Relaxed structures: P63mc AlN(10-10) on R-3c InF3(10-14)

5 cells of AlN(10-10) on 2 of InF3(10-14), with [0001] along [1-210]; the film is strained by +2.2% and −1.1% in the plane and −0.1% along its normal. The learned potential PET-MAD placed the film on the substrate, for up to three pairs of terminations. DFT then relaxed up to 6 Å on each side of the interface, with the rest of the substrate held and the rest of the film rigid, and the same atoms of each slab alone.

The interface (70 Al, 84 F, 28 In and 70 N atoms), relaxed in r2SCAN+rVV10:
252
Lattice="5.0827 0 0 0 15.343 0 0 0 51.2" pbc="T T F"
F 1.116 3.408 6.797
F 3.954 7.295 6.835
F 1.116 11.08 6.797
F 3.954 14.966 6.835
In 0.065 2.79 8.302
In 5.019 6.635 8.313
In 0.065 10.462 8.302
In 5.019 14.307 8.313
F 0.828 0.858 8.431
F 4.273 4.696 8.406
F 0.828 8.529 8.431
F 4.273 12.367 8.406
F 3.441 2.084 9.22
F 1.65 5.92 9.219
F 3.441 9.755 9.22
F 1.65 13.592 9.219
F 0.933 3.143 10.157
F 4.158 6.971 10.172
F 0.933 10.815 10.157
F 4.158 14.642 10.172
F 1.75 0.426 11.148
In 2.567 2.33 11.125
F 3.331 4.262 11.143
In 2.513 6.166 11.127
F 1.75 8.097 11.148
In 2.567 10.002 11.125
F 3.331 11.933 11.143
In 2.513 13.838 11.127
F 4.245 1.588 12.069
F 0.838 5.421 12.069
F 4.245 9.259 12.069
F 0.838 13.093 12.069
F 1.673 2.641 12.983
F 3.409 6.476 12.983
F 1.673 10.312 12.983
F 3.409 14.148 12.983
In 0 1.873 13.951
F 4.277 3.791 13.951
In 0 5.709 13.951
F 0.805 7.627 13.951
In 0 9.544 13.951
F 4.277 11.462 13.951
In 0 13.38 13.951
F 0.805 15.298 13.951
F 3.409 1.105 14.919
F 1.673 4.941 14.919
F 3.409 8.777 14.919
F 1.673 12.612 14.919
F 0.868 2.172 15.818
F 4.215 6.008 15.818
F 0.868 9.844 15.818
F 4.215 13.68 15.818
In 2.541 1.405 16.786
F 3.347 3.323 16.786
In 2.541 5.24 16.786
F 1.736 7.158 16.786
In 2.541 9.076 16.786
F 3.347 10.994 16.786
In 2.541 12.912 16.786
F 1.736 14.83 16.786
F 4.215 0.637 17.754
F 0.868 4.473 17.754
F 4.215 8.308 17.754
F 0.868 12.144 17.754
F 1.673 1.704 18.652
F 3.409 5.54 18.652
F 1.673 9.376 18.652
F 3.409 13.211 18.652
In 0 0.936 19.62
F 4.277 2.854 19.62
In 0 4.772 19.62
F 0.805 6.69 19.62
In 0 8.608 19.62
F 4.277 10.526 19.62
In 0 12.444 19.62
F 0.805 14.362 19.62
F 3.409 0.169 20.588
F 1.673 4.004 20.588
F 3.409 7.84 20.588
F 1.673 11.676 20.588
F 4.163 5.083 21.432
F 0.805 1.206 21.518
F 0.861 8.874 21.473
F 4.254 12.815 21.457
F 3.234 2.342 22.283
F 3.399 10.039 22.344
In 2.54 8.139 22.433
In 2.642 11.962 22.418
F 1.803 13.871 22.4
In 2.485 0.453 22.464
In 2.542 4.278 22.483
F 1.773 6.187 22.454
F 1.052 11.142 23.419
F 4.106 7.355 23.518
F 4.12 0.001 23.672
F 4.045 4.224 23.901
F 1.421 3.506 24.105
F 3.789 12.445 24.092
F 1.547 8.644 24.175
F 1.483 0.746 24.335
F 1.005 13.358 24.914
F 0.81 5.981 24.982
F 4.319 9.711 24.981
In 0.003 7.825 25.3
In 0.178 11.494 25.256
In 0.045 15.115 25.443
In 0.07 4.09 25.595
F 2.571 11.251 25.87
F 3.274 2.136 25.967
F 2.998 7.751 26.007
F 3.102 14.467 25.977
F 3.12 4.986 26.062
N 0.591 2.077 27.436
N 0.494 8.122 27.423
N 0.417 11.279 27.427
Al 2.456 2.059 27.486
N 0.553 5.007 27.544
Al 2.308 11.245 27.546
N 0.519 14.409 27.461
Al 2.419 5.066 27.623
Al 2.364 8.104 27.561
Al 2.394 14.355 27.553
Al 4.954 6.582 28.338
N 2.993 9.689 28.339
Al 4.907 9.692 28.266
Al 4.916 12.83 28.304
N 3.074 0.526 28.399
Al 4.987 0.59 28.363
Al 4.998 3.508 28.439
N 3.047 6.61 28.448
N 3.004 12.787 28.36
N 3.093 3.542 28.452
N 0.497 6.628 30.147
N 0.47 9.703 30.094
N 0.477 12.785 30.112
N 0.509 0.51 30.163
Al 2.423 0.512 30.171
Al 2.428 3.549 30.204
N 0.52 3.553 30.215
Al 2.41 6.623 30.204
Al 2.392 9.697 30.15
Al 2.397 12.782 30.162
Al 4.95 8.171 31.04
N 3.021 11.237 31.047
Al 4.946 11.239 31.03
Al 4.953 14.313 31.049
N 3.053 2.021 31.089
Al 4.96 2.025 31.082
N 3.045 5.095 31.086
Al 4.958 5.098 31.067
N 3.029 8.178 31.065
N 3.034 14.305 31.061
N 0.493 2.031 32.844
Al 2.409 2.031 32.847
N 0.493 5.1 32.844
Al 2.409 5.1 32.847
N 0.493 8.168 32.844
Al 2.409 8.169 32.847
N 0.493 11.237 32.844
Al 2.409 11.237 32.847
N 0.493 14.306 32.844
Al 2.409 14.306 32.847
N 3.035 0.497 33.747
Al 4.95 0.497 33.744
N 3.035 3.566 33.747
Al 4.95 3.566 33.744
N 3.035 6.635 33.747
Al 4.95 6.634 33.744
N 3.035 9.703 33.747
Al 4.95 9.703 33.744
N 3.035 12.772 33.747
Al 4.95 12.771 33.744
N 0.493 0.497 35.526
Al 2.409 0.497 35.53
N 0.493 3.566 35.526
Al 2.409 3.566 35.53
N 0.493 6.634 35.526
Al 2.409 6.634 35.53
N 0.493 9.703 35.526
Al 2.409 9.703 35.53
N 0.493 12.771 35.526
Al 2.409 12.771 35.53
N 3.035 2.032 36.43
Al 4.95 2.031 36.426
N 3.035 5.1 36.43
Al 4.95 5.1 36.426
N 3.035 8.169 36.43
Al 4.95 8.168 36.426
N 3.035 11.238 36.43
Al 4.95 11.237 36.426
N 3.035 14.306 36.43
Al 4.95 14.306 36.426
N 0.493 2.031 38.209
Al 2.409 2.031 38.212
N 0.493 5.1 38.209
Al 2.409 5.1 38.212
N 0.493 8.168 38.209
Al 2.409 8.169 38.212
N 0.493 11.237 38.209
Al 2.409 11.237 38.212
N 0.493 14.306 38.209
Al 2.409 14.306 38.212
N 3.035 0.497 39.112
Al 4.95 0.497 39.109
N 3.035 3.566 39.112
Al 4.95 3.566 39.109
N 3.035 6.635 39.112
Al 4.95 6.634 39.109
N 3.035 9.703 39.112
Al 4.95 9.703 39.109
N 3.035 12.772 39.112
Al 4.95 12.771 39.109
N 0.501 0.497 40.896
Al 2.423 0.497 40.901
N 0.501 3.565 40.896
Al 2.423 3.565 40.901
N 0.501 6.634 40.896
Al 2.423 6.634 40.901
N 0.501 9.702 40.896
Al 2.423 9.703 40.901
N 0.501 12.771 40.896
Al 2.423 12.771 40.901
Al 4.935 2.031 41.748
Al 4.935 5.1 41.748
Al 4.935 8.168 41.748
Al 4.935 11.237 41.748
Al 4.935 14.305 41.748
N 3.036 2.031 41.783
N 3.036 5.1 41.783
N 3.036 8.168 41.783
N 3.036 11.237 41.783
N 3.036 14.306 41.783
N 0.525 2.031 43.595
N 0.525 5.099 43.595
N 0.525 8.168 43.595
N 0.525 11.236 43.595
N 0.525 14.305 43.595
Al 2.443 2.03 43.651
Al 2.443 5.099 43.651
Al 2.443 8.168 43.651
Al 2.443 11.236 43.651
Al 2.443 14.305 43.651
Al 4.821 0.497 44.218
Al 4.821 3.565 44.218
Al 4.821 6.634 44.218
Al 4.821 9.703 44.218
Al 4.821 12.771 44.218
N 3.07 0.496 44.407
N 3.07 3.564 44.407
N 3.07 6.633 44.407
N 3.07 9.702 44.407
N 3.07 12.77 44.407

The strained slab of P63mc AlN(10-10) alone (70 Al and 70 N atoms), relaxed in r2SCAN+rVV10:
140
Lattice="5.0827 0 0 0 15.343 0 0 0 30.24" pbc="T T F"
N 0.529 2.012 6.678
N 0.529 5.081 6.678
N 0.529 8.15 6.678
N 0.529 11.218 6.678
N 0.529 14.287 6.678
Al 2.278 2.013 6.874
Al 2.278 5.081 6.874
Al 2.278 8.15 6.874
Al 2.278 11.218 6.874
Al 2.278 14.287 6.874
Al 4.986 0.478 7.436
Al 4.986 3.547 7.436
Al 4.986 6.615 7.436
Al 4.986 9.684 7.436
Al 4.986 12.753 7.436
N 3.067 0.478 7.504
N 3.067 3.547 7.504
N 3.067 6.615 7.504
N 3.067 9.684 7.504
N 3.066 12.753 7.504
N 0.495 0.478 9.307
Al 2.397 0.478 9.34
N 0.496 3.547 9.307
Al 2.397 3.547 9.34
N 0.495 6.615 9.307
Al 2.397 6.615 9.34
N 0.496 9.684 9.307
Al 2.397 9.684 9.34
N 0.495 12.753 9.307
Al 2.397 12.753 9.34
N 3.04 2.013 10.202
Al 4.964 2.013 10.189
N 3.04 5.081 10.202
Al 4.964 5.081 10.189
N 3.04 8.15 10.202
Al 4.964 8.15 10.189
N 3.04 11.219 10.202
Al 4.964 11.219 10.189
N 3.04 14.287 10.202
Al 4.964 14.287 10.189
N 0.494 2.013 11.986
Al 2.409 2.013 11.989
N 0.494 5.081 11.986
Al 2.409 5.082 11.989
N 0.494 8.15 11.986
Al 2.409 8.15 11.989
N 0.494 11.219 11.986
Al 2.409 11.219 11.989
N 0.494 14.287 11.986
Al 2.409 14.287 11.989
N 3.035 0.479 12.889
Al 4.951 0.478 12.886
N 3.035 3.547 12.889
Al 4.951 3.547 12.886
N 3.035 6.616 12.889
Al 4.951 6.616 12.886
N 3.035 9.685 12.889
Al 4.951 9.684 12.886
N 3.035 12.753 12.889
Al 4.951 12.753 12.886
N 0.494 0.478 14.668
Al 2.409 0.479 14.672
N 0.494 3.547 14.668
Al 2.409 3.547 14.672
N 0.494 6.616 14.668
Al 2.409 6.616 14.672
N 0.494 9.684 14.668
Al 2.409 9.684 14.672
N 0.494 12.753 14.668
Al 2.409 12.753 14.672
N 3.035 2.013 15.572
Al 4.951 2.013 15.568
N 3.035 5.082 15.572
Al 4.951 5.081 15.568
Al 4.951 8.15 15.568
N 3.035 8.15 15.572
N 3.035 11.219 15.572
Al 4.951 11.219 15.568
N 3.035 14.288 15.572
Al 4.951 14.287 15.568
N 0.494 2.013 17.351
Al 2.409 2.013 17.354
N 0.494 5.081 17.351
Al 2.409 5.082 17.354
N 0.494 8.15 17.351
Al 2.409 8.15 17.354
N 0.494 11.219 17.351
Al 2.409 11.219 17.354
N 0.494 14.287 17.351
Al 2.409 14.287 17.354
N 3.035 0.479 18.254
Al 4.951 0.478 18.251
N 3.035 3.547 18.254
Al 4.951 3.547 18.251
N 3.035 6.616 18.254
Al 4.951 6.616 18.251
N 3.035 9.685 18.254
Al 4.951 9.684 18.251
N 3.035 12.753 18.254
Al 4.951 12.753 18.251
N 0.502 0.478 20.038
Al 2.423 0.478 20.043
N 0.502 3.547 20.038
Al 2.423 3.547 20.043
N 0.502 6.615 20.038
Al 2.423 6.615 20.043
N 0.502 9.684 20.038
Al 2.423 9.684 20.043
N 0.502 12.752 20.038
Al 2.423 12.753 20.043
N 3.037 2.013 20.925
Al 4.936 2.013 20.89
N 3.037 5.081 20.925
Al 4.936 5.081 20.89
N 3.037 8.15 20.925
Al 4.936 8.15 20.89
N 3.037 11.218 20.925
Al 4.936 11.218 20.89
N 3.037 14.287 20.925
Al 4.936 14.287 20.89
N 0.526 2.012 22.737
N 0.526 5.081 22.737
N 0.526 8.149 22.737
N 0.526 11.218 22.737
N 0.526 14.287 22.737
Al 2.443 2.012 22.793
Al 2.443 5.081 22.793
Al 2.443 8.149 22.793
Al 2.443 11.218 22.793
Al 2.443 14.286 22.793
Al 4.821 0.478 23.36
Al 4.821 3.547 23.36
Al 4.821 6.615 23.36
Al 4.821 9.684 23.36
Al 4.821 12.753 23.36
N 3.07 0.477 23.549
N 3.07 3.546 23.549
N 3.07 6.615 23.549
N 3.07 9.683 23.549
N 3.07 12.752 23.549
